Relaxed structures from a DFT study of an adlayer of Me-amd on Si-terminated NiSi2(111)

They can include metastable forms and reference structures, such as a clean host or a free molecule. Learned potentials proposed many of the starting structures, and made any amorphous part.

A slab (32 C, 72 H, 16 N, 48 Ni and 96 Si atoms), relaxed in rev-vdW-DF2 with the first 72 atoms held:
264
Lattice="13.3188 0 0 -6.6594 11.5344 0 0 0 30" pbc="T T F"
Si 2.22 0 6
Si 8.879 0 6
Si -1.11 1.922 6
Si 5.549 1.922 6
Si 2.22 3.845 6
Si 8.879 3.845 6
Si -1.11 5.767 6
Si 5.55 5.767 6
Si -4.44 7.69 6
Si 2.22 7.69 6
Si -1.11 9.612 6
Si 5.55 9.612 6
Ni 4.44 0 6.785
Ni 11.099 0 6.785
Ni 1.11 1.922 6.785
Ni 7.769 1.922 6.785
Ni -2.22 3.845 6.785
Ni 4.44 3.845 6.785
Ni 1.11 5.767 6.785
Ni 7.769 5.767 6.785
Ni -2.22 7.69 6.785
Ni 4.44 7.69 6.785
Ni -5.549 9.612 6.785
Ni 1.11 9.612 6.785
Si 0 0 7.57
Si 6.659 0 7.57
Si 3.33 1.922 7.57
Si 9.989 1.922 7.57
Si 0 3.845 7.57
Si 6.659 3.845 7.57
Si -3.33 5.767 7.57
Si 3.33 5.767 7.57
Si 0 7.69 7.57
Si 6.659 7.69 7.57
Si -3.33 9.612 7.57
Si 3.33 9.612 7.57
Si 4.44 0 9.139
Si 11.099 0 9.139
Si 1.11 1.922 9.139
Si 7.769 1.922 9.139
Si -2.22 3.845 9.139
Si 4.44 3.845 9.139
Si 1.11 5.767 9.139
Si 7.769 5.767 9.139
Si -2.22 7.69 9.139
Si 4.44 7.69 9.139
Si -5.549 9.612 9.139
Si 1.11 9.612 9.139
Ni 0 0 9.924
Ni 6.659 0 9.924
Ni 3.33 1.922 9.924
Ni 9.989 1.922 9.924
Ni 0 3.845 9.924
Ni 6.659 3.845 9.924
Ni -3.33 5.767 9.924
Ni 3.33 5.767 9.924
Ni 0 7.69 9.924
Ni 6.659 7.69 9.924
Ni -3.33 9.612 9.924
Ni 3.33 9.612 9.924
Si 2.22 0 10.709
Si 8.879 0 10.709
Si -1.11 1.922 10.709
Si 5.549 1.922 10.709
Si 2.22 3.845 10.709
Si 8.879 3.845 10.709
Si -1.11 5.767 10.709
Si 5.55 5.767 10.709
Si -4.44 7.69 10.709
Si 2.22 7.69 10.709
Si -1.11 9.612 10.709
Si 5.55 9.612 10.709
Si -0.005 0.042 12.282
Si 6.645 0.013 12.295
Si 3.322 1.922 12.29
Si 9.997 1.98 12.305
Si 6.67 3.849 12.287
Si -0.008 3.874 12.302
Si -3.324 5.788 12.278
Si 3.353 5.769 12.291
Si 0.002 7.688 12.287
Si 6.678 7.7 12.264
Si -3.325 9.646 12.256
Si 3.36 9.634 12.298
Ni 2.192 0 13.039
Ni 8.869 0.038 13.013
Ni 2.228 3.839 13.025
Ni 5.581 5.771 13.039
Ni -4.422 7.742 12.997
Ni 2.246 7.7 13.034
Ni -1.126 9.601 13.043
Ni 5.615 9.617 13.05
Ni 5.536 1.928 13.074
Ni -1.103 1.986 13.103
Ni 8.881 3.898 13.111
Ni -1.14 5.785 13.107
Si 11.108 0.003 13.744
Si 1.105 5.756 13.736
Si 7.773 1.964 13.834
Si 4.487 7.707 13.821
Si 1.096 9.628 13.791
Si -2.262 11.519 13.838
Si 1.139 1.906 13.925
Si 4.439 3.874 13.879
Si 7.776 5.826 13.932
Si 11.073 3.881 14.004
Si -2.203 7.694 13.979
Si -5.527 9.654 13.994
Si -4.369 7.754 15.237
Si 8.836 0.01 15.394
Si 5.531 1.969 15.44
Si 5.568 5.815 15.443
Si 2.244 7.693 15.393
Si -1.098 1.946 15.492
Si 2.261 3.781 15.476
Si -1.14 9.598 15.464
Si 5.658 9.65 15.506
Si -4.447 11.505 15.499
Si 8.88 4.007 15.571
Si -1.182 5.793 15.603
Ni 1.121 5.713 15.945
Ni 4.41 11.501 15.978
Ni 7.731 1.975 16.105
Ni 4.462 7.736 16.091
Ni 1.079 9.61 16.069
Ni -2.24 11.484 16.086
Ni 1.146 1.881 16.228
Ni 4.444 3.921 16.201
Ni 7.722 6.024 16.276
Ni 11.12 3.801 16.356
Ni -2.223 7.779 16.395
Ni -5.429 9.568 16.399
Si 6.588 0.027 16.848
Si 3.29 9.638 16.782
Si 9.94 1.788 16.856
Si 0.075 3.832 16.865
Si 6.671 3.945 16.925
Si 3.238 5.89 16.891
Si 0.16 7.614 16.88
Si 12.996 0.271 17.196
Si 3.749 1.846 17.178
Si 6.463 7.853 17.215
Si -3.085 9.753 17.45
Si -4.405 7.642 17.645
H 2.245 0.177 18.301
H 8.882 3.835 18.306
N -2.363 4.143 18.32
H 9.383 5.481 18.457
N 0.652 7.164 18.607
N 6.412 0.011 18.674
N 9.938 1.395 18.654
N -0.113 3.928 18.66
N 2.941 6.444 18.659
N 12.242 0.862 18.848
N 4.811 1.749 18.833
H 7.958 2.064 18.79
H 1.943 4.004 18.814
C 9.634 4.465 18.798
H -1.3 6.513 18.818
H 1.651 10.648 18.857
H 4.874 5.687 18.965
N 6.302 8.211 19.028
H 4.268 8.761 18.97
H 0.281 9.54 18.995
H 3.82 3.544 19.057
C -1.367 4.067 19.175
C 1.836 6.953 19.229
H 5.4 10.095 19.206
N -3.23 10.25 19.237
C 10.976 0.905 19.344
C 0.637 10.535 19.273
C -4.346 11.169 19.256
C 5.678 0.879 19.397
C -0.548 7.02 19.441
H -5.307 10.649 19.404
H 0.829 1.362 19.458
C 8.748 1.711 19.462
C 1.078 3.984 19.488
N 8.485 7.562 19.461
C 5.193 9.053 19.489
C 4.045 6.089 19.564
C 4.32 2.817 19.706
H -0.958 7.994 19.757
C -0.095 1.026 19.933
H 9.488 4.379 19.883
H -2.917 6.878 19.882
C 7.273 7.921 19.915
H 2.445 0.396 20.038
H 8.399 0.831 20
H 1.104 4.889 20.108
H 4.413 6.945 20.137
H 8.957 2.482 20.216
H 1.19 3.119 20.156
H 5.14 3.338 20.215
H 3.724 5.318 20.282
H -0.35 6.397 20.32
C -3.844 7.066 20.425
H 0.684 10.587 20.362
H 0.072 0.114 20.523
H 3.592 2.462 20.46
C -2.762 9.97 20.516
H -0.43 1.803 20.632
H 5.037 9.023 20.58
C 10.713 0.456 20.745
C -1.572 4.135 20.665
C 1.93 7.328 20.687
N -1.579 9.501 20.716
H 3.232 11.253 20.731
H 2.799 7.99 20.839
C 5.907 1.019 20.882
H 9.135 6.132 20.901
H 11.021 3.391 21.045
H -1.996 5.102 20.969
H 6.518 5.146 20.953
H 1.039 7.869 21.011
H 6.512 1.925 21.074
H -0.633 3.998 21.214
H -3.63 7.809 21.201
H 4.909 11.509 21.235
H 6.429 0.172 21.324
H 4.956 1.141 21.417
H 10.35 1.295 21.379
H 2.077 6.463 21.354
C 6.998 8.025 21.375
H -4.745 10.293 21.436
H 6.021 7.593 21.629
H 6.91 9.087 21.709
C -3.681 10.289 21.685
N 8.018 3.995 21.816
C 6.743 4.662 21.92
H 7.762 7.53 21.978
H -0.047 9.122 22.085
C -1.142 9.237 22.071
H -3.442 11.276 22.114
H 5.885 3.991 22.153
H -1.567 8.296 22.478
H -3.534 9.559 22.492
H 1.021 0.704 22.647
H 6.712 5.46 22.691
N 9.649 2.695 22.762
H -1.386 10.039 22.791
N 6.242 10.736 22.796
C 8.463 3.293 22.866
N 4.457 9.293 22.923
H 2.852 7.97 23.131
C 0.446 0.173 23.425
C 5.303 10.125 23.534
H 11.092 1.459 23.612
C 3.458 8.651 23.746
C 10.13 1.922 23.881
H -0.09 0.955 24.002
H -5.465 11.264 24.119
H 9.453 1.091 24.179
C 7.657 3.147 24.15
H 6.731 3.732 24.154
H 2.75 9.365 24.222
H 7.393 2.089 24.318
H 3.877 8.04 24.573
H 10.302 2.525 24.798
H 8.257 3.454 25.02
C 5.192 10.348 25.036
H 4.205 10.762 25.297
H 5.958 11.022 25.432
H 5.279 9.388 25.569

A slab (32 C, 72 H, 16 N, 48 Ni and 96 Si atoms), relaxed in rev-vdW-DF2 with the first 72 atoms held:
264
Lattice="13.3188 0 0 -6.6594 11.5344 0 0 0 30" pbc="T T F"
Si 2.22 0 6
Si 8.879 0 6
Si -1.11 1.922 6
Si 5.549 1.922 6
Si 2.22 3.845 6
Si 8.879 3.845 6
Si -1.11 5.767 6
Si 5.55 5.767 6
Si -4.44 7.69 6
Si 2.22 7.69 6
Si -1.11 9.612 6
Si 5.55 9.612 6
Ni 4.44 0 6.785
Ni 11.099 0 6.785
Ni 1.11 1.922 6.785
Ni 7.769 1.922 6.785
Ni -2.22 3.845 6.785
Ni 4.44 3.845 6.785
Ni 1.11 5.767 6.785
Ni 7.769 5.767 6.785
Ni -2.22 7.69 6.785
Ni 4.44 7.69 6.785
Ni -5.549 9.612 6.785
Ni 1.11 9.612 6.785
Si 0 0 7.57
Si 6.659 0 7.57
Si 3.33 1.922 7.57
Si 9.989 1.922 7.57
Si 0 3.845 7.57
Si 6.659 3.845 7.57
Si -3.33 5.767 7.57
Si 3.33 5.767 7.57
Si 0 7.69 7.57
Si 6.659 7.69 7.57
Si -3.33 9.612 7.57
Si 3.33 9.612 7.57
Si 4.44 0 9.139
Si 11.099 0 9.139
Si 1.11 1.922 9.139
Si 7.769 1.922 9.139
Si -2.22 3.845 9.139
Si 4.44 3.845 9.139
Si 1.11 5.767 9.139
Si 7.769 5.767 9.139
Si -2.22 7.69 9.139
Si 4.44 7.69 9.139
Si -5.549 9.612 9.139
Si 1.11 9.612 9.139
Ni 0 0 9.924
Ni 6.659 0 9.924
Ni 3.33 1.922 9.924
Ni 9.989 1.922 9.924
Ni 0 3.845 9.924
Ni 6.659 3.845 9.924
Ni -3.33 5.767 9.924
Ni 3.33 5.767 9.924
Ni 0 7.69 9.924
Ni 6.659 7.69 9.924
Ni -3.33 9.612 9.924
Ni 3.33 9.612 9.924
Si 2.22 0 10.709
Si 8.879 0 10.709
Si -1.11 1.922 10.709
Si 5.549 1.922 10.709
Si 2.22 3.845 10.709
Si 8.879 3.845 10.709
Si -1.11 5.767 10.709
Si 5.55 5.767 10.709
Si -4.44 7.69 10.709
Si 2.22 7.69 10.709
Si -1.11 9.612 10.709
Si 5.55 9.612 10.709
Si 0.002 0 12.292
Si 6.669 0.016 12.288
Si 3.317 1.942 12.273
Si 10.012 1.898 12.307
Si -0.001 3.832 12.309
Si 6.681 3.854 12.271
Si -3.32 5.783 12.288
Si 3.331 5.767 12.291
Si 0.023 7.665 12.307
Si 6.647 7.709 12.273
Si -3.308 9.621 12.271
Si 3.329 9.599 12.309
Ni 5.525 1.973 13.037
Ni 8.918 3.849 13.011
Ni 5.567 5.763 13.012
Ni -4.464 7.74 13.037
Ni -1.071 9.616 13.011
Ni -4.422 11.53 13.012
Ni 12.215 1.893 13.086
Ni 2.229 3.845 13.061
Ni -1.122 5.738 13.077
Ni 2.226 7.66 13.086
Ni 5.559 9.612 13.061
Ni 2.208 11.505 13.077
Si 4.475 0.003 13.778
Si 7.774 1.934 13.755
Si 7.804 5.77 13.778
Si -2.215 7.702 13.755
Si 1.108 1.925 13.872
Si 4.414 3.893 13.941
Si 1.099 5.722 13.925
Si 4.437 7.692 13.872
Si -5.575 9.66 13.941
Si 4.428 11.489 13.925
Si 11.104 3.766 13.959
Si 1.115 9.534 13.959
Si 2.329 0.019 15.325
Si 5.659 5.786 15.325
Si 5.526 2.03 15.425
Si 8.899 3.846 15.436
Si -4.463 7.797 15.425
Si -1.09 9.613 15.436
Si 2.245 3.888 15.539
Si -1.238 5.707 15.481
Si 5.574 9.655 15.539
Si 2.091 11.475 15.481
Si 12.196 1.748 15.588
Si 2.207 7.515 15.588
Ni 4.515 0.06 16.046
Ni 7.702 1.998 15.98
Ni 7.845 5.827 16.046
Ni -2.287 7.766 15.98
Ni 4.529 7.617 16.15
Ni 1.199 1.85 16.15
Ni 0.917 5.605 16.209
Ni 4.247 11.372 16.208
Ni 11.05 3.729 16.282
Ni 4.491 4.011 16.317
Ni 1.061 9.497 16.281
Ni -5.498 9.779 16.317
Si 3.403 1.978 16.823
Si 6.732 7.746 16.823
Si 6.689 0.065 16.91
Si 6.732 3.929 16.916
Si -3.3 5.832 16.911
Si -3.257 9.697 16.917
Si 9.724 1.652 17.034
Si -0.266 7.418 17.036
Si -0.085 3.47 17.158
Si 3.245 9.237 17.157
Si 1.013 0.178 17.636
Si 4.341 5.945 17.635
H 8.941 3.422 18.518
H -1.048 9.188 18.517
N 6.806 0.601 18.657
H 4.724 0.678 18.73
N 6.991 4.135 18.709
N -3.185 6.369 18.658
H 8.051 6.448 18.727
N -2.998 9.902 18.709
N 9.107 1.101 18.791
N -0.884 6.866 18.792
H 6.178 9.941 18.948
N 2.32 0.255 19.012
N -0.254 0.467 18.98
N -0.304 2.83 19.011
H 2.864 4.172 18.952
N 5.649 6.022 19.011
N 3.076 6.234 18.98
N 3.026 8.597 19.009
H 10.92 1.999 19.108
H 0.929 7.763 19.11
H 5.522 2.183 19.205
H -0.393 4.869 19.232
H -4.467 7.951 19.209
H 2.941 10.637 19.231
C 5.568 1.084 19.293
H 2.067 2.303 19.332
C 8.27 3.751 19.317
C 8.895 6.851 19.293
H 5.395 8.069 19.335
C -1.718 9.518 19.317
C 7.926 0.837 19.368
C -2.066 6.604 19.369
C 6.324 4.977 19.519
C -3.664 10.745 19.521
C -0.375 1.642 19.632
C 2.954 7.41 19.631
C 10.165 1.478 19.705
C 2.875 4.974 19.705
C 0.174 7.244 19.707
C 6.203 10.74 19.703
H 8.732 4.604 19.822
C 2.763 9.756 19.849
H -1.255 10.371 19.82
C 2.353 1.42 19.912
C -0.568 3.988 19.851
C 5.68 7.185 19.913
H 8.136 2.973 20.065
H -1.852 8.742 20.066
H 10.616 0.606 20.193
H -1.616 4.012 20.196
H 1.916 4.957 20.237
H 0.624 6.371 20.196
H 1.714 9.783 20.192
H 5.25 10.728 20.245
H 3.365 1.56 20.323
H 6.691 7.324 20.327
H 5.486 0.835 20.363
H 3.684 4.752 20.424
H 8.811 6.6 20.362
H 7.017 10.51 20.413
H 9.824 2.172 20.487
H -0.167 7.938 20.488
H 0.087 4.037 20.736
H 3.416 9.803 20.735
H 1.688 1.315 20.776
H 5.014 7.079 20.776
C 7.809 0.767 20.869
C -2.184 6.537 20.87
C 6.441 4.764 20.988
C -3.546 10.532 20.989
C -0.614 1.652 21.134
C 2.712 7.421 21.133
H 6.273 3.691 21.19
H -2.919 5.773 21.191
H -3.723 9.461 21.192
H 0.419 11.532 21.188
H 8.77 0.547 21.347
H 7.414 1.692 21.326
H -1.224 6.314 21.349
H -2.575 7.465 21.326
H 11.762 2.145 21.402
H 7.447 5 21.433
H 1.771 7.92 21.398
H -2.537 10.758 21.431
H 5.699 5.344 21.547
H -4.282 11.119 21.55
H 12.706 0.645 21.562
H 0.172 2.228 21.641
H 2.706 6.415 21.56
H 3.5 7.992 21.642
H 7.373 9.196 22.447
N 4.927 1.493 22.499
H 4.069 3.392 22.469
N 8.232 7.297 22.491
H 9.518 3.125 22.594
N 8.972 5.134 22.566
H -0.456 8.852 22.579
N -0.996 10.863 22.561
C 5.305 0.44 23.221
C 4.473 2.67 23.2
C 8.603 6.245 23.219
C 7.765 8.473 23.184
C 9.282 3.935 23.307
C -0.679 9.662 23.296
H 5.276 3.206 23.756
H -4.762 9.009 23.756
H 3.664 2.476 23.936
H 8.446 3.558 23.937
H 6.942 8.277 23.906
H -1.506 9.287 23.938
H 10.164 4.027 23.977
H 0.213 9.752 23.954
C 5.303 0.505 24.741
C 8.578 6.313 24.74
H 4.269 0.531 25.126
H 5.791 1.427 25.092
H 7.539 6.339 25.108
H 9.061 7.236 25.096
H 9.078 5.46 25.213
H -0.85 11.187 25.206

A slab (48 Ni and 96 Si atoms), relaxed in rev-vdW-DF2 with the first 72 atoms held:
144
Lattice="13.3188 0 0 -6.6594 11.5344 0 0 0 30" pbc="T T F"
Si 2.22 0 6
Si 8.879 0 6
Si -1.11 1.922 6
Si 5.549 1.922 6
Si 2.22 3.845 6
Si 8.879 3.845 6
Si -1.11 5.767 6
Si 5.55 5.767 6
Si -4.44 7.69 6
Si 2.22 7.69 6
Si -1.11 9.612 6
Si 5.55 9.612 6
Ni 4.44 0 6.785
Ni 11.099 0 6.785
Ni 1.11 1.922 6.785
Ni 7.769 1.922 6.785
Ni -2.22 3.845 6.785
Ni 4.44 3.845 6.785
Ni 1.11 5.767 6.785
Ni 7.769 5.767 6.785
Ni -2.22 7.69 6.785
Ni 4.44 7.69 6.785
Ni -5.549 9.612 6.785
Ni 1.11 9.612 6.785
Si 0 0 7.57
Si 6.659 0 7.57
Si 3.33 1.922 7.57
Si 9.989 1.922 7.57
Si 0 3.845 7.57
Si 6.659 3.845 7.57
Si -3.33 5.767 7.57
Si 3.33 5.767 7.57
Si 0 7.69 7.57
Si 6.659 7.69 7.57
Si -3.33 9.612 7.57
Si 3.33 9.612 7.57
Si 4.44 0 9.139
Si 11.099 0 9.139
Si 1.11 1.922 9.139
Si 7.769 1.922 9.139
Si -2.22 3.845 9.139
Si 4.44 3.845 9.139
Si 1.11 5.767 9.139
Si 7.769 5.767 9.139
Si -2.22 7.69 9.139
Si 4.44 7.69 9.139
Si -5.549 9.612 9.139
Si 1.11 9.612 9.139
Ni 0 0 9.924
Ni 6.659 0 9.924
Ni 3.33 1.922 9.924
Ni 9.989 1.922 9.924
Ni 0 3.845 9.924
Ni 6.659 3.845 9.924
Ni -3.33 5.767 9.924
Ni 3.33 5.767 9.924
Ni 0 7.69 9.924
Ni 6.659 7.69 9.924
Ni -3.33 9.612 9.924
Ni 3.33 9.612 9.924
Si 2.22 0 10.709
Si 8.879 0 10.709
Si -1.11 1.922 10.709
Si 5.549 1.922 10.709
Si 2.22 3.845 10.709
Si 8.879 3.845 10.709
Si -1.11 5.767 10.709
Si 5.55 5.767 10.709
Si -4.44 7.69 10.709
Si 2.22 7.69 10.709
Si -1.11 9.612 10.709
Si 5.55 9.612 10.709
Si 0.005 0.009 12.275
Si 6.663 0.009 12.276
Si 3.334 1.932 12.275
Si 9.994 1.931 12.275
Si 0.004 3.854 12.276
Si 6.664 3.854 12.275
Si -3.325 5.777 12.275
Si 3.334 5.776 12.275
Si 0.005 7.7 12.275
Si 6.663 7.699 12.276
Si -3.325 9.621 12.275
Si 3.335 9.621 12.275
Ni 2.224 0.007 13.07
Ni 8.882 0.007 13.069
Ni -1.106 1.929 13.069
Ni 5.553 1.93 13.069
Ni 2.223 3.852 13.069
Ni 8.883 3.852 13.068
Ni -1.106 5.776 13.069
Ni 5.553 5.774 13.069
Ni -4.436 7.697 13.069
Ni 2.224 7.697 13.07
Ni -1.107 9.619 13.07
Ni 5.553 9.621 13.07
Si 4.442 0.004 13.854
Si 11.1 0.005 13.853
Si 1.111 1.927 13.854
Si 7.771 1.927 13.854
Si -2.218 3.849 13.853
Si 4.441 3.849 13.854
Si 1.112 5.772 13.854
Si 7.771 5.771 13.854
Si -2.219 7.693 13.854
Si 4.442 7.694 13.854
Si -5.548 9.617 13.854
Si 1.111 9.616 13.854
Si 2.224 0.008 15.447
Si 8.881 0.007 15.445
Si -1.106 1.929 15.445
Si 5.553 1.93 15.446
Si 2.223 3.853 15.446
Si 8.883 3.852 15.447
Si -1.106 5.776 15.445
Si 5.553 5.775 15.446
Si -4.438 7.698 15.445
Si 2.224 7.698 15.447
Si -1.108 9.618 15.447
Si 5.551 9.621 15.446
Ni 4.444 0.006 16.163
Ni 11.099 0.009 16.162
Ni 1.113 1.929 16.164
Ni 7.772 1.93 16.165
Ni -2.215 3.852 16.165
Ni 4.442 3.852 16.164
Ni 1.114 5.775 16.164
Ni 7.772 5.774 16.165
Ni -2.219 7.696 16.162
Ni 4.444 7.698 16.164
Ni -5.548 9.62 16.163
Ni 1.111 9.618 16.163
Si 0.001 0.009 16.895
Si 6.663 0.007 16.896
Si 3.334 1.93 16.896
Si 9.992 1.931 16.896
Si 0.006 3.853 16.896
Si 6.662 3.853 16.896
Si -3.326 5.774 16.896
Si 3.334 5.776 16.896
Si 0.001 7.697 16.895
Si 6.663 7.698 16.896
Si -3.327 9.619 16.896
Si 3.332 9.62 16.896
